Relaxed structures: Fd-3m YNi2(111) on P63/mmc BaAgSb(0001)

2 cells of YNi2(111) on 2 of BaAgSb(0001), with [10-1] along [2-1-10]; the film is strained by −3.5% and −3.5% in the plane and +2.9% along its normal. The learned potential PET-MAD placed the film on the substrate, for up to three pairs of terminations. DFT then relaxed up to 6 Å on each side of the interface, with the rest of the substrate held and the rest of the film rigid, and the same atoms of each slab alone.

The interface (10 Ag, 10 Ba, 24 Ni, 10 Sb and 12 Y atoms), relaxed in r2SCAN+rVV10:
66
Lattice="-2.422 4.1951 0 -7.2661 -4.1951 0 0 0 50.4" pbc="T T F"
Ba -0.118 -0.065 7.521
Ag -4.78 -2.76 9.348
Sb -7.265 -1.396 9.308
Sb -2.412 -1.391 9.547
Ag -2.467 1.372 9.588
Ba -4.873 -0.014 11.714
Ba -7.244 -4.181 11.768
Sb -4.844 -2.797 14.055
Ag -7.266 -1.398 14.055
Ag -2.422 -1.398 14.055
Sb -2.422 1.398 14.055
Ba -4.844 0 16.357
Ba 0 0 16.357
Ag -4.844 -2.797 18.659
Sb -7.266 -1.398 18.659
Sb -2.422 -1.398 18.659
Ag -2.422 1.398 18.659
Ba -4.844 0 20.961
Ba 0 0 20.961
Sb -4.844 -2.797 23.263
Ag -7.266 -1.398 23.263
Ag -2.422 -1.398 23.263
Sb -2.422 1.398 23.263
Ba -4.874 -0.016 25.58
Ba -0.029 -0.016 25.559
Sb -7.298 -1.416 27.811
Sb -2.478 -1.428 27.75
Ag -2.394 1.419 28.207
Ag -5.085 -2.934 28.49
Y -0.478 -0.271 29.969
Ba -4.649 0.116 30.064
Ni -2.367 1.436 31.027
Ni -5.083 -2.929 31.065
Y -7.332 -1.431 31.18
Ni -3.726 0.652 32.933
Ni -1.26 0.692 32.931
Ni -2.458 2.767 32.931
Ni -6.185 -3.565 32.985
Ni -5.029 -1.468 32.96
Ni -6.213 0.583 32.96
Y -2.515 -1.446 33.944
Y -7.397 -1.467 34.489
Ni -4.954 -0.057 34.99
Ni -0.131 -0.069 35.042
Y -2.625 1.288 35.545
Y -4.873 -2.807 35.56
Ni -7.389 -2.863 37.115
Ni -8.602 -0.767 37.114
Ni -6.178 -0.761 37.114
Ni -3.758 -0.767 37.114
Ni -1.334 -0.761 37.114
Ni -4.967 1.332 37.115
Y -4.968 -2.862 38.645
Y -2.546 1.333 38.645
Ni -7.39 -1.464 39.19
Ni -2.546 -1.464 39.19
Y -4.969 -0.066 39.779
Y -0.124 -0.067 39.779
Ni -6.178 -2.166 41.294
Ni -3.754 -2.162 41.297
Ni -7.389 -0.068 41.297
Ni -2.545 -0.068 41.297
Ni -3.756 2.029 41.294
Ni -1.332 2.033 41.297
Y -4.973 -0.068 42.859
Y -0.129 -0.068 42.859

The slab of P63/mmc BaAgSb(0001) alone (10 Ag, 10 Ba and 10 Sb atoms), relaxed in r2SCAN+rVV10:
30
Lattice="-2.422 4.1951 0 -7.2661 -4.1951 0 0 0 35.84" pbc="T T F"
Ba -0.118 -0.065 6.783
Ag -4.78 -2.76 8.61
Sb -7.265 -1.396 8.569
Sb -2.412 -1.391 8.809
Ag -2.467 1.372 8.85
Ba -7.244 -4.181 11.03
Ba -4.873 -0.014 10.976
Sb -4.844 -2.797 13.316
Ag -7.266 -1.398 13.316
Ag -2.422 -1.398 13.316
Sb -2.422 1.398 13.316
Ba -4.844 0 15.618
Ba 0 0 15.618
Ag -4.844 -2.797 17.921
Sb -7.266 -1.398 17.921
Sb -2.422 -1.398 17.921
Ag -2.422 1.398 17.921
Ba -4.844 0 20.223
Ba 0 0 20.223
Sb -4.844 -2.797 22.525
Ag -7.266 -1.398 22.525
Ag -2.422 -1.398 22.525
Sb -2.422 1.398 22.525
Ba -4.827 0.01 24.792
Ba -0.024 -0.013 24.866
Ag -4.88 -2.816 27.008
Sb -7.267 -1.397 27.043
Ag -2.376 1.427 27.243
Sb -2.402 -1.385 27.283
Ba -4.952 -0.06 29.027

The strained slab of Fd-3m YNi2(111) alone (24 Ni and 12 Y atoms), relaxed in r2SCAN+rVV10:
36
Lattice="-2.422 4.1951 0 -7.2661 -4.1951 0 0 0 25.6" pbc="T T F"
Ni -5.013 -2.882 6.905
Y -7.434 -1.483 6.918
Y -2.59 -1.483 6.918
Ni -2.591 1.313 6.905
Ni -6.232 -3.586 8.766
Ni -5.011 -1.473 8.768
Ni -6.213 0.611 8.768
Ni -3.81 0.609 8.766
Ni -1.369 0.61 8.768
Ni -2.589 2.722 8.768
Y -7.43 -1.481 10.2
Y -2.586 -1.481 10.2
Ni -5.006 -0.082 10.85
Ni -0.162 -0.082 10.85
Y -5.007 -2.879 11.391
Y -2.585 1.317 11.391
Ni -7.432 -2.882 12.94
Ni -8.645 -0.786 12.94
Ni -6.221 -0.78 12.939
Ni -3.801 -0.786 12.94
Ni -1.377 -0.78 12.939
Ni -5.01 1.313 12.94
Y -5.011 -2.881 14.47
Y -2.589 1.314 14.47
Ni -7.433 -1.483 15.016
Ni -2.589 -1.483 15.016
Y -5.012 -0.086 15.604
Y -0.168 -0.086 15.604
Ni -6.221 -2.185 17.12
Ni -3.797 -2.181 17.122
Ni -7.432 -0.087 17.122
Ni -2.587 -0.087 17.122
Ni -3.799 2.01 17.12
Ni -1.375 2.014 17.122
Y -5.016 -0.087 18.684
Y -0.172 -0.087 18.684

The interface (10 Ag, 10 Ba, 24 Ni, 10 Sb and 12 Y atoms), relaxed in r2SCAN+rVV10:
66
Lattice="-2.422 4.1951 0 -7.2661 -4.1951 0 0 0 50.4" pbc="T T F"
Ba -0.118 -0.065 7.58
Ag -4.78 -2.76 9.406
Sb -7.265 -1.396 9.366
Sb -2.412 -1.391 9.606
Ag -2.467 1.372 9.647
Ba -7.244 -4.181 11.826
Ba -4.873 -0.014 11.772
Sb -4.844 -2.797 14.113
Ag -7.266 -1.398 14.113
Ag -2.422 -1.398 14.113
Sb -2.422 1.398 14.113
Ba -4.844 0 16.415
Ba 0 0 16.415
Ag -4.844 -2.797 18.717
Sb -7.266 -1.398 18.717
Sb -2.422 -1.398 18.717
Ag -2.422 1.398 18.717
Ba -4.844 0 21.019
Ba 0 0 21.019
Sb -4.844 -2.797 23.321
Ag -7.266 -1.398 23.321
Ag -2.422 -1.398 23.321
Sb -2.422 1.398 23.321
Ba -4.787 0.033 25.584
Ba -2.453 4.176 25.649
Sb -7.226 -1.377 27.682
Sb -2.37 -1.368 27.909
Ag -7.271 1.393 27.915
Ag -2.331 1.453 28.551
Ba -4.87 -0.016 29.981
Y -7.734 -1.652 30.694
Y -1.493 -0.856 30.954
Ni -7.645 1.176 32.537
Ni -2.771 1.197 32.572
Ni -3.917 -0.923 32.684
Ni -5.179 1.26 32.687
Ni -7.664 -3.091 32.78
Ni -8.933 -0.898 32.787
Y -6.37 -0.885 33.842
Y -4.019 3.271 34.196
Ni -3.971 0.501 34.727
Ni -8.77 0.528 34.764
Y -6.443 1.87 35.301
Y -1.499 1.928 35.324
Ni -6.384 -2.292 36.845
Ni -7.596 -0.196 36.844
Ni -5.173 -0.19 36.844
Ni -2.752 -0.196 36.844
Ni -0.329 -0.19 36.844
Ni -3.962 1.903 36.845
Y -6.385 1.904 38.4
Y -1.541 1.904 38.4
Ni -6.385 -0.893 38.905
Ni -3.963 3.303 38.905
Y -8.807 0.505 39.56
Y -3.963 0.505 39.56
Ni -7.584 -1.584 40.998
Ni -5.186 -1.584 40.997
Ni -6.386 0.491 40.995
Ni -1.542 0.491 40.995
Ni -5.162 2.611 40.998
Ni -2.764 2.611 40.997
Y -8.81 0.505 42.826
Y -3.966 0.505 42.826
Ni -6.391 1.898 42.865
Ni -1.547 1.898 42.865

The strained slab of Fd-3m YNi2(111) alone (24 Ni and 12 Y atoms), relaxed in r2SCAN+rVV10:
36
Lattice="-2.422 4.1951 0 -7.2661 -4.1951 0 0 0 25.6" pbc="T T F"
Y -6.346 -0.875 6.901
Y -3.925 3.32 6.901
Ni -7.564 -2.97 8.472
Ni -8.77 -0.881 8.472
Ni -3.926 -0.881 8.472
Ni -7.551 1.227 8.471
Ni -5.142 1.225 8.472
Ni -2.707 1.227 8.471
Y -6.348 -0.875 9.982
Y -3.926 3.32 9.982
Ni -8.765 0.526 10.545
Ni -3.921 0.526 10.545
Y -6.345 1.924 11.13
Y -1.501 1.924 11.13
Ni -6.346 -2.273 12.659
Ni -7.559 -0.177 12.659
Ni -5.135 -0.171 12.658
Ni -2.715 -0.177 12.659
Ni -3.924 1.922 12.659
Ni -2.713 4.024 12.658
Y -6.347 1.923 14.215
Y -1.503 1.923 14.215
Ni -6.347 -0.874 14.719
Ni -3.925 3.321 14.719
Y -8.77 0.524 15.374
Y -3.925 0.524 15.374
Ni -7.546 -1.565 16.812
Ni -5.148 -1.566 16.811
Ni -6.348 0.51 16.81
Ni -1.504 0.51 16.81
Ni -5.124 2.63 16.812
Ni -2.726 2.63 16.811
Y -8.773 0.524 18.641
Y -3.929 0.524 18.641
Ni -6.353 1.917 18.68
Ni -1.509 1.917 18.68

The interface (10 Ag, 10 Ba, 24 Ni, 10 Sb and 12 Y atoms), relaxed in r2SCAN+rVV10:
66
Lattice="-2.422 4.1951 0 -7.2661 -4.1951 0 0 0 50.4" pbc="T T F"
Ba -0.118 -0.065 7.548
Sb -7.265 -1.396 9.335
Ag -4.78 -2.76 9.375
Sb -2.412 -1.391 9.574
Ag -2.467 1.372 9.615
Ba -4.873 -0.014 11.741
Ba -7.244 -4.181 11.795
Sb -4.844 -2.797 14.082
Ag -7.266 -1.398 14.082
Ag -2.422 -1.398 14.082
Sb -2.422 1.398 14.082
Ba -4.844 0 16.384
Ba 0 0 16.384
Ag -4.844 -2.797 18.686
Sb -7.266 -1.398 18.686
Sb -2.422 -1.398 18.686
Ag -2.422 1.398 18.686
Ba -4.844 0 20.988
Ba 0 0 20.988
Sb -4.844 -2.797 23.29
Ag -7.266 -1.398 23.29
Ag -2.422 -1.398 23.29
Sb -2.422 1.398 23.29
Ba -4.859 -0.005 25.555
Ba -0.004 0 25.572
Sb -2.42 -1.39 27.686
Ag -4.918 -2.833 28.031
Sb -7.327 -1.427 28.075
Ag -2.429 1.402 28.243
Y -0.251 -0.134 29.825
Ba -4.78 0.043 29.851
Y -7.477 -1.507 31.966
Ni -0.053 -0.016 32.601
Ni -5.108 -0.138 32.831
Y -2.81 1.19 32.809
Y -4.618 -2.652 32.953
Ni -7.399 -2.842 34.58
Ni -8.596 -0.767 34.581
Ni -1.343 -0.759 34.602
Ni -6.227 -0.782 34.751
Ni -3.743 -0.747 34.773
Ni -4.955 1.351 34.772
Y -5.011 -2.877 36.142
Y -2.518 1.359 36.064
Ni -7.421 -1.472 36.809
Ni -2.532 -1.445 36.814
Y -4.964 -0.053 37.328
Y -0.149 -0.07 37.317
Ni -6.195 -2.156 38.879
Ni -3.761 -2.154 38.877
Ni -7.401 -0.068 38.878
Ni -2.557 -0.068 38.878
Ni -3.773 2.039 38.879
Ni -1.339 2.041 38.877
Y -4.979 -0.063 40.437
Y -0.135 -0.063 40.437
Ni -4.978 -2.859 40.919
Ni -2.556 1.336 40.919
Y -7.4 -1.462 41.781
Y -2.556 -1.462 41.781
Ni -6.191 -3.562 42.936
Ni -4.977 -1.459 42.936
Ni -6.186 0.635 42.936
Ni -3.769 0.633 42.936
Ni -1.342 0.635 42.936
Ni -2.555 2.736 42.936

The strained slab of Fd-3m YNi2(111) alone (24 Ni and 12 Y atoms), relaxed in r2SCAN+rVV10:
36
Lattice="-2.422 4.1951 0 -7.2661 -4.1951 0 0 0 25.6" pbc="T T F"
Y -7.342 -1.423 7.107
Y -2.513 -1.424 7.124
Ni -4.928 -0.027 8.064
Ni -0.082 -0.022 8.06
Y -4.929 -2.826 8.612
Y -2.499 1.381 8.605
Ni -7.357 -2.806 10.103
Ni -8.552 -0.735 10.104
Ni -6.161 -0.737 10.096
Ni -3.707 -0.736 10.099
Ni -1.318 -0.736 10.091
Ni -4.933 1.389 10.099
Y -4.938 -2.826 11.67
Y -2.517 1.368 11.666
Ni -7.359 -1.427 12.246
Ni -2.514 -1.427 12.244
Y -4.937 -0.029 12.767
Y -0.095 -0.03 12.767
Ni -6.154 -2.124 14.333
Ni -3.72 -2.122 14.332
Ni -7.36 -0.036 14.333
Ni -2.516 -0.036 14.333
Ni -3.732 2.071 14.333
Ni -1.298 2.073 14.332
Y -4.938 -0.031 15.892
Y -0.094 -0.031 15.892
Ni -4.937 -2.827 16.374
Ni -2.515 1.368 16.374
Y -7.359 -1.43 17.236
Y -2.515 -1.43 17.236
Ni -6.15 -3.53 18.39
Ni -4.936 -1.427 18.391
Ni -6.145 0.667 18.391
Ni -3.728 0.665 18.39
Ni -1.301 0.667 18.391
Ni -2.514 2.768 18.391
